Relaxed structures from a DFT study of Cl on C's site in SiC (P63mc)

They can include metastable forms and reference structures, such as a clean host or a free molecule. Learned potentials proposed many of the starting structures, and made any amorphous part.

A periodic cell (C91ClSi92, charge +3), relaxed in r2SCAN:
184
Lattice="1.5389 7.9964 10.0772 10.7724 7.9964 0 -9.2335 10.6619 0" pbc="T T T"
Si 6.154 5.339 0.005
Si -4.617 7.996 0.001
Si -1.545 7.992 0.007
Si 1.543 7.992 0.007
Si -3.081 10.657 0.003
Si -0.002 10.66 0.006
Si 3.078 10.659 0.002
Si -4.616 13.325 0.002
Si -1.538 13.325 0.004
Si 1.539 13.324 0.005
Si 4.623 13.323 0.005
Si 3.082 15.992 0.002
C 1.555 2.674 1.859
C -0.001 5.328 1.894
C 3.08 5.33 1.886
C -4.619 7.997 1.888
C -1.54 7.994 1.891
C 1.54 7.994 1.891
C 4.617 7.998 1.886
C 7.695 7.997 1.893
C -6.158 10.663 1.893
C -3.079 10.661 1.888
C -0.002 10.662 1.887
C 3.076 10.662 1.886
C 6.154 10.663 1.884
C 9.215 10.671 1.858
C -4.616 13.329 1.889
C -1.538 13.326 1.886
C 1.539 13.326 1.887
C 4.616 13.326 1.889
C 7.691 13.327 1.886
C -3.077 15.995 1.891
C 0.001 15.99 1.886
C 3.076 15.991 1.889
C 1.538 18.638 1.858
Si 10.77 9.773 2.109
Si -1.546 4.458 2.499
Si 1.544 4.458 2.5
Si -3.081 7.112 2.514
Si 0 7.113 2.519
Si 3.08 7.112 2.514
Si 6.149 7.107 2.519
Si -4.613 9.77 2.518
Si -1.539 9.772 2.517
Si 1.537 9.773 2.517
Si 4.61 9.774 2.513
Si 7.677 9.77 2.5
Si -6.14 12.435 2.502
Si -3.073 12.435 2.515
Si 0.001 12.436 2.519
Si 3.077 12.436 2.519
Si 6.152 12.44 2.516
Si -4.613 15.107 2.516
Si -1.542 15.1 2.515
Si 1.539 15.097 2.517
Si 4.62 15.1 2.516
Si -0.012 17.757 2.501
Si 3.088 17.757 2.502
C 1.549 4.467 4.409
C -0.001 7.106 4.412
C 3.081 7.121 4.409
C -4.619 9.776 4.412
C -1.54 9.772 4.41
C 1.534 9.772 4.41
C 4.602 9.772 4.408
C 7.667 9.77 4.408
C -6.13 12.437 4.41
C -3.065 12.431 4.409
C 0.001 12.435 4.412
C 3.076 12.436 4.413
C 6.151 12.44 4.413
C 9.221 12.464 4.408
C -4.611 15.108 4.413
C -1.549 15.093 4.41
C 1.538 15.096 4.414
C 4.626 15.095 4.411
C 7.691 15.119 4.409
C -0.017 17.747 4.41
C 3.092 17.748 4.41
C -3.077 17.772 4.413
Cl 1.537 20.434 4.403
Si -1.539 8.003 5.038
Si 1.537 8.003 5.036
Si 4.617 8.003 5.039
Si -3.074 10.656 5.039
Si -0.003 10.66 5.034
Si 3.064 10.662 5.035
Si 6.1 10.672 5.043
Si -4.561 13.337 5.046
Si -1.531 13.318 5.039
Si 1.538 13.315 5.038
Si 4.609 13.323 5.04
Si 7.656 13.371 5.045
Si -0.017 15.938 5.046
Si 3.094 15.939 5.046
Si -6.119 16.035 5.043
Si -3.073 15.995 5.043
Si 6.154 15.998 5.042
Si -0.002 5.352 5.054
Si -1.557 18.648 5.056
Si 4.634 18.648 5.057
Si 8.908 10.849 5.17
Si 1.538 18.282 5.173
Si 3.401 21.511 5.171
C 1.538 7.997 6.923
C -3.08 10.661 6.924
C -0.003 10.662 6.922
C 3.076 10.663 6.923
C 6.152 10.662 6.928
C -4.611 13.328 6.93
C -1.539 13.327 6.925
C 1.539 13.327 6.926
C 4.618 13.328 6.926
C 7.691 13.332 6.929
C 10.771 13.331 6.927
C -6.15 15.997 6.928
C -3.078 15.993 6.928
C -0.003 15.986 6.931
C 3.079 15.986 6.931
C 6.155 15.995 6.927
C 9.231 15.993 6.923
C -4.615 18.66 6.924
C -1.543 18.656 6.93
C 4.618 18.656 6.929
C 1.537 18.645 6.952
C -0.011 21.33 6.951
C 3.087 21.329 6.951
Si -0.004 8.886 7.543
Si 3.079 8.886 7.543
Si -1.543 11.551 7.546
Si 1.536 11.551 7.543
Si 4.611 11.555 7.55
Si 7.658 11.573 7.597
Si -3.07 14.217 7.563
Si -0.001 14.204 7.562
Si 3.079 14.205 7.562
Si 6.15 14.223 7.562
Si 9.229 14.227 7.562
Si 1.538 16.836 7.599
Si -7.691 16.886 7.551
Si -4.61 16.888 7.562
Si -1.544 16.873 7.566
Si 4.621 16.874 7.565
Si 7.694 16.883 7.558
Si -3.086 19.547 7.563
Si -0.023 19.534 7.572
Si 3.099 19.533 7.573
Si 6.163 19.544 7.562
Si 1.538 22.237 7.57
Si 4.655 22.233 7.596
C 3.08 8.884 9.441
C -1.552 11.558 9.44
C 1.538 11.554 9.441
C 4.628 11.557 9.442
C 10.769 16.88 9.44
C 1.539 22.209 9.45
C 3.078 24.863 9.441
C -3.08 14.218 9.453
C 0 14.213 9.455
C 3.078 14.213 9.455
C 6.157 14.218 9.453
C 9.234 14.217 9.454
C -4.617 16.883 9.455
C -1.539 16.88 9.454
C 1.538 16.875 9.469
C 4.615 16.88 9.454
C 7.695 16.883 9.453
C -3.078 19.548 9.454
C -0.001 19.546 9.451
C 3.075 19.546 9.451
C 6.152 19.547 9.451
C -1.54 22.216 9.468
C 4.621 22.212 9.467
Si 1.538 7.976 10.015
Si -0.02 10.674 10.014
Si 3.095 10.673 10.015
Si -1.543 13.333 10.072
Si 1.539 13.331 10.072
Si 4.621 13.333 10.073
Si 6.156 15.994 10.076
Si 9.229 15.993 10.07
Si -4.614 18.657 10.072
Si 7.688 18.659 10.07
Si 1.535 23.986 10.074

A periodic cell (C91ClSi92, charge +1), relaxed in r2SCAN:
184
Lattice="1.5389 7.9964 10.0772 10.7724 7.9964 0 -9.2335 10.6619 0" pbc="T T T"
Si -4.616 7.998 0
Si -1.54 7.994 0.001
Si 1.537 7.995 0.001
Si -3.08 10.659 0.003
Si 3.076 10.662 0.001
Si 4.62 13.325 -0.001
C 1.554 2.675 1.864
C 0.002 5.332 1.886
C 3.081 5.332 1.888
C -4.62 7.996 1.887
C -1.541 7.993 1.889
C 1.541 7.995 1.889
C 4.618 7.999 1.887
C 7.692 7.995 1.877
C -6.155 10.664 1.885
C -3.079 10.661 1.89
C -0.001 10.66 1.885
C 3.077 10.662 1.887
C 6.156 10.663 1.882
C 9.219 10.671 1.864
C -4.615 13.33 1.886
C -1.538 13.328 1.882
C 1.539 13.324 1.881
C 4.615 13.327 1.882
C 7.691 13.327 1.884
C -3.075 15.995 1.888
C 0.003 15.992 1.884
C 3.077 15.992 1.884
C 1.539 18.642 1.864
Si 10.773 9.775 2.194
Si -1.541 4.46 2.508
Si 1.542 4.46 2.505
Si -3.081 7.111 2.521
Si 0 7.113 2.518
Si 3.081 7.114 2.517
Si 6.152 7.107 2.519
Si -4.614 9.771 2.519
Si -1.539 9.771 2.517
Si 1.537 9.774 2.517
Si 4.614 9.775 2.52
Si 7.681 9.764 2.507
Si -6.14 12.435 2.505
Si -3.072 12.437 2.515
Si 0 12.437 2.515
Si 3.078 12.437 2.517
Si 6.15 12.441 2.516
Si -4.61 15.108 2.517
Si -1.539 15.101 2.519
Si 1.54 15.096 2.516
Si 4.618 15.099 2.52
Si -0.015 17.762 2.506
Si 3.092 17.76 2.508
C 1.552 4.476 4.406
C 0.002 7.111 4.412
C 3.084 7.124 4.411
C 7.659 9.75 4.396
C -4.618 9.776 4.412
C -1.54 9.771 4.41
C 1.534 9.774 4.41
C 4.608 9.778 4.414
C -6.121 12.435 4.407
C -3.064 12.432 4.408
C 0 12.432 4.409
C 3.075 12.434 4.411
C 6.138 12.447 4.404
C 9.231 12.493 4.395
C -4.607 15.108 4.412
C -1.539 15.091 4.413
C 1.541 15.082 4.405
C 4.621 15.093 4.413
C 7.684 15.117 4.413
C -0.038 17.747 4.397
C 3.12 17.742 4.398
C -3.077 17.771 4.413
Cl 1.535 20.432 4.423
Si -0.003 5.348 5.046
Si -1.543 7.997 5.035
Si 1.539 8.003 5.035
Si 4.623 8.007 5.038
Si -3.076 10.656 5.037
Si -0.004 10.659 5.032
Si 3.07 10.66 5.034
Si -4.569 13.335 5.044
Si -1.531 13.32 5.036
Si 1.538 13.313 5.035
Si 4.609 13.324 5.036
Si -6.122 16.028 5.042
Si -3.067 15.996 5.039
Si 6.15 15.996 5.039
Si 4.63 18.65 5.05
Si -1.548 18.653 5.047
Si 6.133 10.681 5.053
Si 7.663 13.347 5.051
Si 0.003 15.958 5.053
Si 3.081 15.957 5.052
Si 8.761 10.937 5.236
Si 1.539 18.132 5.228
Si 3.392 21.508 5.16
C 1.54 7.997 6.923
C -3.083 10.659 6.922
C -0.005 10.662 6.921
C 3.071 10.663 6.923
C 6.133 10.655 6.938
C -4.605 13.327 6.93
C -1.539 13.323 6.923
C 1.538 13.326 6.925
C 4.617 13.323 6.925
C 10.771 13.327 6.925
C 7.686 13.353 6.94
C -6.149 16.002 6.928
C -3.077 15.993 6.926
C -0.016 15.975 6.94
C 3.091 15.976 6.939
C 6.151 15.998 6.926
C 9.233 15.994 6.921
C -4.612 18.658 6.924
C -1.535 18.659 6.929
C 4.612 18.66 6.927
C 3.093 21.334 6.946
C 1.537 18.658 6.971
C 0.003 21.322 6.973
Si -0.004 8.885 7.542
Si 3.082 8.886 7.543
Si -1.546 11.549 7.545
Si 1.534 11.551 7.542
Si -7.693 16.884 7.548
Si 4.608 11.55 7.553
Si 7.664 11.57 7.551
Si -3.068 14.217 7.559
Si -0.005 14.206 7.562
Si 3.082 14.205 7.562
Si 6.148 14.227 7.563
Si 9.228 14.223 7.558
Si 1.538 16.844 7.558
Si -4.609 16.887 7.557
Si -1.541 16.875 7.563
Si 4.616 16.877 7.563
Si 7.692 16.88 7.552
Si -3.081 19.549 7.562
Si -0.003 19.547 7.572
Si 3.08 19.545 7.567
Si 6.159 19.546 7.557
Si 1.538 22.217 7.565
Si 4.65 22.231 7.576
C 3.079 8.886 9.44
C -1.55 11.555 9.44
C 1.537 11.552 9.441
C 4.622 11.558 9.447
C 7.692 16.883 9.447
C 10.769 16.881 9.44
C 6.152 19.547 9.449
C 3.078 24.868 9.441
C -3.079 14.218 9.451
C -0.001 14.211 9.455
C 3.077 14.213 9.455
C 6.152 14.221 9.456
C 9.235 14.216 9.45
C -4.616 16.884 9.451
C -1.54 16.881 9.455
C 1.537 16.872 9.456
C 4.614 16.883 9.455
C -3.076 19.549 9.454
C -0.005 19.545 9.458
C 3.077 19.547 9.452
C -1.546 22.221 9.452
C 1.54 22.213 9.45
C 4.621 22.215 9.456
Si 1.538 7.981 10.027
Si -0.017 10.671 10.028
Si 3.091 10.672 10.027
Si -1.543 13.331 10.073
Si 1.539 13.33 10.07
Si 4.618 13.333 10.075
Si 7.692 13.33 10.075
Si 6.154 15.996 10.076
Si 9.227 15.991 10.065
Si -4.613 18.659 10.068
Si 1.535 18.653 10.075
Si 7.688 18.658 10.071
Si -3.074 21.327 10.072
Si -0.005 21.325 10.072
Si 3.077 21.323 10.075
Si 1.536 23.987 10.073
Si 4.621 23.989 10.075

A periodic cell (C91ClSi92, charge -1), relaxed in r2SCAN:
184
Lattice="1.5389 7.9964 10.0772 10.7724 7.9964 0 -9.2335 10.6619 0" pbc="T T T"
Si 6.152 5.333 0.004
Si -4.617 7.993 0.001
Si -3.079 10.664 0.001
Si -1.542 13.328 0.001
Si 4.623 13.326 0.002
Si 0 1.775 1.777
C 1.6 2.702 1.888
C -0.001 5.322 1.894
C 3.085 5.335 1.887
C -4.625 7.998 1.887
C -1.543 7.99 1.882
C 1.538 7.992 1.882
C 4.621 7.996 1.883
C 7.697 8.002 1.876
C -6.157 10.67 1.881
C -3.08 10.66 1.889
C -0.002 10.657 1.875
C 3.075 10.66 1.885
C 6.148 10.662 1.881
C 9.171 10.697 1.885
C -4.608 13.329 1.887
C -1.536 13.325 1.884
C 1.538 13.32 1.871
C 4.617 13.325 1.887
C 7.687 13.332 1.885
C -3.073 15.993 1.89
C -0.003 15.985 1.878
C 3.081 15.99 1.881
C 1.538 18.587 1.883
Si -1.553 4.443 2.509
Si 1.552 4.444 2.51
Si -3.087 7.112 2.507
Si -0.002 7.106 2.51
Si 3.081 7.111 2.506
Si 6.163 7.109 2.513
Si -4.623 9.776 2.517
Si -1.539 9.767 2.508
Si 1.535 9.77 2.508
Si 4.614 9.772 2.505
Si 7.688 9.781 2.506
Si -6.149 12.449 2.51
Si -3.073 12.438 2.512
Si 0.002 12.433 2.51
Si 3.076 12.437 2.511
Si 6.154 12.437 2.514
Si -4.612 15.106 2.516
Si -1.532 15.1 2.526
Si 1.54 15.097 2.506
Si 4.609 15.102 2.526
Si 0 17.763 2.514
Si 3.077 17.766 2.517
C 1.552 4.48 4.419
C -0.004 7.108 4.405
C 3.082 7.12 4.402
C -4.616 9.776 4.413
C -1.543 9.767 4.401
C 1.535 9.771 4.402
C 4.611 9.769 4.402
C 7.671 9.773 4.417
C -6.128 12.441 4.42
C -3.068 12.431 4.408
C -0.001 12.427 4.403
C 3.081 12.429 4.403
C 6.15 12.439 4.411
C 9.22 12.475 4.418
C -4.607 15.11 4.413
C -1.527 15.092 4.418
C 1.538 15.06 4.381
C 4.604 15.097 4.417
C 7.679 15.115 4.402
C -3.074 17.77 4.406
C -0.06 17.758 4.386
C 3.138 17.762 4.389
Cl 1.539 20.445 4.427
Si -1.549 7.995 5.024
Si 1.537 8 5.028
Si 4.626 7.995 5.026
Si -3.077 10.656 5.035
Si -0.007 10.658 5.027
Si 3.072 10.659 5.029
Si 6.12 10.67 5.042
Si -4.575 13.335 5.044
Si -1.53 13.325 5.034
Si 1.539 13.316 5.022
Si 4.607 13.332 5.035
Si 7.663 13.362 5.042
Si -6.125 16.028 5.042
Si -3.055 15.99 5.036
Si 6.133 15.994 5.035
Si -1.54 18.647 5.045
Si 4.622 18.649 5.047
Si -0.002 5.351 5.051
Si 8.985 10.813 5.143
Si 0.047 15.989 5.073
Si 3.028 15.991 5.073
Si 3.327 21.477 5.142
Si 1.539 17.973 5.294
C 1.539 7.994 6.908
C -3.081 10.657 6.92
C -0.003 10.655 6.909
C 3.077 10.658 6.911
C 6.148 10.66 6.926
C -4.606 13.329 6.931
C -1.54 13.31 6.921
C 1.538 13.329 6.906
C 4.617 13.314 6.922
C 7.682 13.334 6.93
C 10.769 13.334 6.926
C -6.148 16.002 6.926
C -3.079 15.991 6.924
C 6.156 15.993 6.923
C 9.224 15.986 6.901
C -4.606 18.656 6.905
C -1.536 18.655 6.93
C 4.617 18.657 6.93
C -0.04 15.956 6.961
C 3.117 15.956 6.96
C 1.54 18.69 6.998
C -0.02 21.341 6.952
C 3.099 21.343 6.95
Si -0.011 8.877 7.534
Si 3.087 8.879 7.535
Si 1.536 11.558 7.533
Si 1.539 16.844 7.496
Si 7.693 16.879 7.549
Si -1.54 11.54 7.556
Si 4.608 11.547 7.562
Si 7.661 11.568 7.585
Si -3.063 14.214 7.56
Si -0.009 14.198 7.565
Si 3.084 14.2 7.565
Si 6.141 14.221 7.56
Si 9.226 14.222 7.556
Si -7.692 16.889 7.563
Si -4.607 16.888 7.555
Si -1.543 16.868 7.568
Si 4.618 16.869 7.566
Si -3.078 19.543 7.556
Si -0.003 19.543 7.57
Si 3.083 19.544 7.567
Si 6.159 19.544 7.558
Si 1.539 22.229 7.564
Si 4.649 22.233 7.584
C 3.114 8.862 9.4
C -1.532 11.539 9.438
C 4.604 11.542 9.443
C 1.536 11.588 9.4
C 9.226 14.21 9.447
C -4.61 16.881 9.449
C 1.537 16.866 9.44
C 7.686 16.88 9.443
C 10.733 16.857 9.399
C -3.073 19.548 9.447
C 6.159 19.548 9.45
C 1.538 22.211 9.446
C 3.077 24.885 9.439
C -3.072 14.213 9.453
C -0.002 14.207 9.459
C 3.078 14.209 9.459
C 6.151 14.214 9.453
C -1.544 16.884 9.46
C 4.616 16.885 9.456
C 3.084 19.548 9.451
C -0.003 19.55 9.456
C -1.548 22.213 9.463
C 4.625 22.218 9.46
Si 1.538 8.06 10.061
Si 0.057 10.625 10.058
Si 3.015 10.624 10.062
Si -1.534 13.309 10.069
Si 1.538 13.323 10.067
Si 4.611 13.312 10.071
Si 0.003 15.99 10.066
Si 3.071 15.99 10.067
Si 6.152 15.993 10.072
Si 9.227 15.992 10.058
Si 1.54 18.642 10.059
Si -4.614 18.66 10.062
Si 4.621 18.659 10.076
Si 7.705 18.658 10.065
Si -3.097 21.324 10.074
Si 3.081 21.322 10.07
Si 1.545 23.998 10.071
Si 4.612 24.004 10.075

A periodic cell (C91ClSi92, atomic moments summing to 0.4 μB), relaxed in r2SCAN:
184
Lattice="1.5389 7.9964 10.0772 10.7724 7.9964 0 -9.2335 10.6619 0" pbc="T T T"
Si 6.152 5.332 0.001
Si -4.617 7.996 0.002
Si -1.541 7.993 0.002
Si 1.538 7.994 0.003
Si 4.614 7.999 0
Si -3.08 10.661 0.004
Si 3.079 10.662 0.003
Si 1.54 13.327 0
Si 4.62 13.326 0
C 1.587 2.695 1.871
C 0.002 5.328 1.889
C 3.083 5.336 1.89
C -4.621 7.998 1.888
C -1.542 7.992 1.89
C 1.54 7.994 1.89
C 4.62 7.999 1.888
C 7.695 7.997 1.879
Si 10.772 9.774 1.936
C -6.157 10.667 1.887
C -3.08 10.66 1.891
C -0.002 10.659 1.886
C 3.075 10.662 1.888
C 6.151 10.663 1.882
C 9.185 10.69 1.869
C -4.612 13.329 1.888
C -1.538 13.325 1.884
C 1.539 13.324 1.881
C 4.615 13.327 1.881
C 7.69 13.331 1.884
C -3.076 15.995 1.89
C -0.001 15.986 1.885
C 3.08 15.99 1.884
C 1.539 18.603 1.871
Si -1.545 4.452 2.512
Si 1.548 4.452 2.51
Si -3.084 7.11 2.521
Si -0.001 7.109 2.518
Si 3.082 7.113 2.516
Si 6.157 7.108 2.518
Si -4.618 9.773 2.52
Si -1.54 9.769 2.517
Si 1.537 9.772 2.517
Si 4.614 9.776 2.519
Si 7.684 9.772 2.509
Si -6.144 12.443 2.51
Si -3.074 12.438 2.514
Si 0 12.436 2.515
Si 3.078 12.438 2.516
Si 6.151 12.44 2.515
Si -4.612 15.107 2.518
Si -1.539 15.1 2.52
Si 1.54 15.099 2.513
Si 4.616 15.1 2.521
Si -0.007 17.76 2.509
Si 3.084 17.762 2.513
C 1.554 4.47 4.415
C 0.001 7.11 4.412
C 3.083 7.12 4.411
C 7.656 9.746 4.396
C -4.617 9.777 4.414
C -1.541 9.77 4.409
C 1.534 9.774 4.41
C 4.606 9.777 4.412
C -6.126 12.439 4.416
C -3.069 12.432 4.41
C -0.001 12.433 4.409
C 3.074 12.435 4.41
C 6.137 12.446 4.402
C 9.236 12.496 4.397
C -4.608 15.108 4.414
C -1.539 15.09 4.414
C 1.54 15.082 4.4
C 4.618 15.094 4.413
C 7.682 15.114 4.413
C -0.044 17.746 4.395
C 3.127 17.745 4.398
C -3.076 17.769 4.412
Cl 1.542 20.434 4.422
Si -0.002 5.347 5.047
Si -1.547 7.995 5.033
Si 1.538 8.002 5.035
Si 4.624 8.005 5.034
Si -3.076 10.656 5.037
Si -0.005 10.659 5.033
Si 3.072 10.661 5.034
Si -4.576 13.335 5.044
Si -1.533 13.321 5.036
Si 1.538 13.318 5.032
Si 4.61 13.326 5.035
Si -6.126 16.024 5.043
Si -3.066 15.994 5.039
Si 6.147 15.994 5.038
Si -1.546 18.653 5.044
Si 4.628 18.651 5.049
Si 6.139 10.68 5.053
Si 7.665 13.337 5.054
Si 0.01 15.967 5.055
Si 3.071 15.966 5.055
Si 3.319 21.465 5.136
Si 8.766 10.936 5.238
Si 1.541 18.119 5.237
C 1.54 7.996 6.919
C -3.083 10.659 6.922
C -0.005 10.661 6.919
C 3.072 10.663 6.92
C 6.134 10.654 6.94
C -4.607 13.33 6.93
C -1.539 13.321 6.923
C 1.538 13.33 6.919
C 4.617 13.323 6.924
C 10.77 13.328 6.926
C 7.686 13.352 6.943
C -6.148 16 6.927
C -3.077 15.993 6.926
C -0.017 15.975 6.944
C 3.094 15.975 6.944
C 6.151 15.998 6.926
C 9.23 15.993 6.916
C -4.611 18.656 6.918
C -1.536 18.658 6.929
C 4.614 18.659 6.93
C 3.096 21.336 6.947
C 1.541 18.661 6.987
C 0.004 21.324 6.986
Si -0.007 8.883 7.542
Si 3.084 8.884 7.542
Si 1.535 11.555 7.541
Si -1.545 11.548 7.55
Si 4.609 11.55 7.558
Si 7.666 11.568 7.554
Si -3.068 14.217 7.56
Si -0.005 14.206 7.563
Si 3.083 14.206 7.563
Si 6.148 14.225 7.564
Si 9.227 14.224 7.561
Si 1.539 16.847 7.556
Si -7.694 16.884 7.554
Si -4.609 16.887 7.558
Si -1.541 16.876 7.565
Si 4.617 16.875 7.565
Si 7.692 16.879 7.553
Si -3.082 19.547 7.562
Si -0.004 19.545 7.575
Si 3.085 19.544 7.571
Si 6.159 19.546 7.558
Si 1.539 22.222 7.569
Si 4.646 22.23 7.58
C 3.094 8.877 9.427
C -1.546 11.551 9.437
C 1.536 11.568 9.427
C 4.615 11.555 9.444
C 7.69 16.881 9.447
C 10.754 16.872 9.426
C 6.154 19.547 9.449
C 3.078 24.874 9.438
C -3.076 14.217 9.452
C -0.001 14.212 9.456
C 3.078 14.214 9.456
C 6.151 14.22 9.457
C 9.232 14.213 9.452
C -4.614 16.882 9.452
C -1.541 16.882 9.457
C 1.537 16.869 9.461
C 4.614 16.884 9.456
C -3.075 19.547 9.455
C -0.003 19.545 9.461
C 3.079 19.548 9.455
C -1.549 22.218 9.459
C 1.541 22.213 9.454
C 4.622 22.216 9.457
Si 1.538 8.009 10.045
Si 0.007 10.657 10.044
Si 3.066 10.657 10.045
Si -1.539 13.323 10.073
Si 1.539 13.329 10.071
Si 4.615 13.326 10.075
Si 9.228 15.991 10.066
Si -4.614 18.66 10.069
Si 1.537 18.65 10.075
Si 7.695 18.658 10.07
Si -3.082 21.327 10.073
Si -0.007 21.326 10.074
Si 1.541 23.992 10.075
Si 4.616 23.996 10.076

A periodic cell (C91ClSi92, charge +2, atomic moments summing to 0.4 μB), relaxed in r2SCAN:
184
Lattice="1.5389 7.9964 10.0772 10.7724 7.9964 0 -9.2335 10.6619 0" pbc="T T T"
Si 6.153 5.334 0
Si -4.616 7.996 -0.001
Si -1.544 7.991 0.006
Si 1.543 7.992 0.006
Si 4.617 7.998 -0.001
Si -3.079 10.658 0.003
Si -0.002 10.66 0.006
Si 3.078 10.659 0.001
Si 1.538 13.326 0.003
Si 4.621 13.323 0.001
C 1.555 2.674 1.861
C 0.002 5.331 1.885
C 3.081 5.331 1.887
C -4.618 7.995 1.886
C -1.54 7.993 1.89
C 1.54 7.995 1.89
C 4.618 7.998 1.887
C 7.696 7.993 1.884
C -6.157 10.661 1.892
C -3.078 10.66 1.889
C -0.001 10.66 1.888
C 3.076 10.662 1.886
C 6.155 10.662 1.881
C 9.218 10.67 1.86
C -4.616 13.328 1.887
C -1.538 13.326 1.883
C 1.539 13.324 1.886
C 4.614 13.326 1.882
C 7.692 13.326 1.883
C -3.076 15.995 1.888
C 0.003 15.989 1.885
C 3.077 15.99 1.886
C 1.539 18.638 1.859
Si 10.772 9.773 2.151
Si -1.541 4.46 2.505
Si 1.543 4.459 2.501
Si -3.081 7.109 2.52
Si 0.001 7.112 2.519
Si 3.081 7.113 2.516
Si 6.152 7.107 2.518
Si -4.612 9.769 2.518
Si -1.539 9.77 2.519
Si 1.538 9.773 2.519
Si 4.613 9.775 2.519
Si 7.679 9.765 2.505
Si -6.139 12.435 2.503
Si -3.072 12.435 2.513
Si 0 12.436 2.517
Si 3.078 12.436 2.518
Si 6.15 12.44 2.514
Si -4.611 15.107 2.515
Si -1.541 15.099 2.512
Si 1.54 15.095 2.516
Si 4.621 15.098 2.514
Si -0.012 17.757 2.501
Si 3.089 17.756 2.503
C 1.553 4.465 4.408
C 0.003 7.108 4.412
C 3.082 7.12 4.41
C 7.654 9.746 4.391
C -4.62 9.776 4.412
C -1.54 9.77 4.411
C 1.533 9.774 4.411
C 4.601 9.777 4.411
C -6.124 12.435 4.409
C -3.064 12.431 4.407
C 0.001 12.435 4.41
C 3.075 12.437 4.411
C 6.138 12.447 4.401
C 9.235 12.488 4.391
C -4.609 15.106 4.412
C -1.546 15.093 4.408
C 1.54 15.094 4.413
C 4.626 15.095 4.409
C 7.686 15.116 4.412
C -0.013 17.745 4.409
C 3.096 17.743 4.409
C -3.076 17.769 4.412
Cl 1.534 20.44 4.411
Si -0.005 5.347 5.047
Si -1.542 7.996 5.036
Si 1.538 8.003 5.035
Si 4.621 8.007 5.037
Si -3.074 10.655 5.037
Si -0.003 10.659 5.033
Si 3.068 10.661 5.034
Si 6.124 10.678 5.05
Si -4.563 13.335 5.043
Si -1.531 13.318 5.036
Si 1.538 13.314 5.037
Si 4.61 13.322 5.036
Si -0.014 15.942 5.044
Si 3.097 15.941 5.044
Si -6.12 16.03 5.041
Si -3.073 15.996 5.04
Si 6.156 15.995 5.04
Si -1.553 18.654 5.05
Si 7.663 13.346 5.051
Si 4.633 18.648 5.054
Si 1.541 18.301 5.163
Si 3.382 21.497 5.159
Si 8.721 10.958 5.252
C 1.54 7.995 6.922
C -3.08 10.66 6.922
C -0.004 10.662 6.921
C 3.072 10.663 6.923
C 6.136 10.654 6.939
C -4.607 13.327 6.928
C -1.538 13.326 6.922
C 1.539 13.327 6.924
C 4.618 13.326 6.925
C 7.69 13.349 6.94
C 10.771 13.327 6.925
C -6.149 15.996 6.926
C -3.075 15.992 6.926
C -0.002 15.985 6.93
C 3.08 15.984 6.93
C 6.152 15.997 6.926
C 9.233 15.994 6.922
C 1.54 18.641 6.95
C -4.615 18.657 6.923
C -1.539 18.658 6.928
C 4.618 18.657 6.928
C 3.092 21.329 6.947
C 0.007 21.319 6.981
Si -0.003 8.885 7.542
Si 3.08 8.886 7.543
Si -1.544 11.55 7.546
Si 1.535 11.55 7.543
Si -7.693 16.883 7.548
Si 4.61 11.551 7.553
Si 7.664 11.569 7.565
Si -3.068 14.217 7.561
Si -0.001 14.205 7.56
Si 3.081 14.204 7.56
Si 6.151 14.225 7.564
Si 9.228 14.225 7.561
Si 1.54 16.838 7.593
Si -4.61 16.887 7.559
Si -1.541 16.877 7.563
Si 4.62 16.875 7.563
Si 7.694 16.88 7.555
Si -3.086 19.548 7.564
Si -0.014 19.54 7.571
Si 3.095 19.536 7.569
Si 6.163 19.545 7.56
Si 1.537 22.226 7.569
Si 4.653 22.23 7.588
C 3.081 8.884 9.441
C -1.552 11.556 9.439
C 1.537 11.553 9.44
C 4.624 11.558 9.446
C 7.695 16.881 9.45
C 10.77 16.88 9.439
C 6.152 19.546 9.449
C 3.079 24.865 9.44
C -3.079 14.217 9.451
C -0.001 14.213 9.453
C 3.079 14.214 9.453
C 6.154 14.22 9.455
C 9.236 14.215 9.453
C -4.616 16.882 9.453
C -1.539 16.879 9.453
C 1.539 16.875 9.467
C 4.615 16.881 9.453
C -3.076 19.546 9.456
C -0.001 19.542 9.454
C 3.075 19.546 9.45
C -1.545 22.218 9.46
C 1.542 22.211 9.453
C 4.62 22.212 9.461
Si 1.539 7.978 10.019
Si -0.019 10.672 10.022
Si 3.093 10.673 10.021
Si -1.543 13.331 10.073
Si 1.54 13.331 10.069
Si 4.62 13.333 10.074
Si 9.229 15.99 10.067
Si -4.613 18.657 10.071
Si 7.689 18.657 10.071
Si -3.074 21.325 10.074
Si -0.004 21.324 10.073
Si 1.536 23.985 10.073
Si 4.621 23.988 10.076
